Computed properties of CaCdAsH (P4/mmm)

This crystal was derived from Mg2AsH (P4/mmm; itself a randomly generated crystal) by replacing Mg by Ca, then making a 1 + 1 superlattice of Ca and Cd (001) planes (on the ordered crystal's own axes).

Structure relaxed by PBEsol in the program VASP. Also run on that structure: SCAN (GPAW). Relaxed separately: the machine-learned potential MACE-MPA-0.

Computing times, on virtual CPUs of a shared Intel Xeon (Granite Rapids) server
Method | k-points | One run
PBEsol (VASP) | 8×8×5 | not given
SCAN (GPAW) | 8×8×5 | 5.6 min on 4 CPUs
MACE-MPA-0 | n/a | under 1 s on 1 CPU
One run is the wall time to compute the 8-atom cell from scratch, at fixed geometry with those k-points, plus any analysis of its bands, orbitals and charges, which differs between methods.

A machine-learned potential finds that this structure, once disturbed, distorts and gains at least 99 meV per atom. The density of states is a broadened average over interpolated bands, and can be 20% or more from the value at the Fermi level itself.

The crystal is tetragonal (P4/mmm). Its primitive cell in extended XYZ format, in Å:
8
Lattice="4.5492 0 0 0 4.5492 0 0 0 7.5359" pbc="T T T"
H 0 0 0
H 0 0 3.768
Cd 2.275 0 0
Cd 0 2.275 0
Ca 2.275 0 3.768
Ca 0 2.275 3.768
As 2.275 2.275 1.83
As 2.275 2.275 5.706

Band gap (eV): PBEsol gives 0.00, SCAN gives 0.12
Formation energy (eV/atom): PBEsol gives −0.308, MACE-MPA-0 gives −0.339
Volume per atom (Å³): PBEsol gives 19.49, MACE-MPA-0 gives 20.07
Density of states within 0.4 eV of E_F (states/eV per atom): PBEsol gives 0.12

It has no band gap in PBEsol.

At 0 K, PBEsol in our DFT code finds it unstable against strain.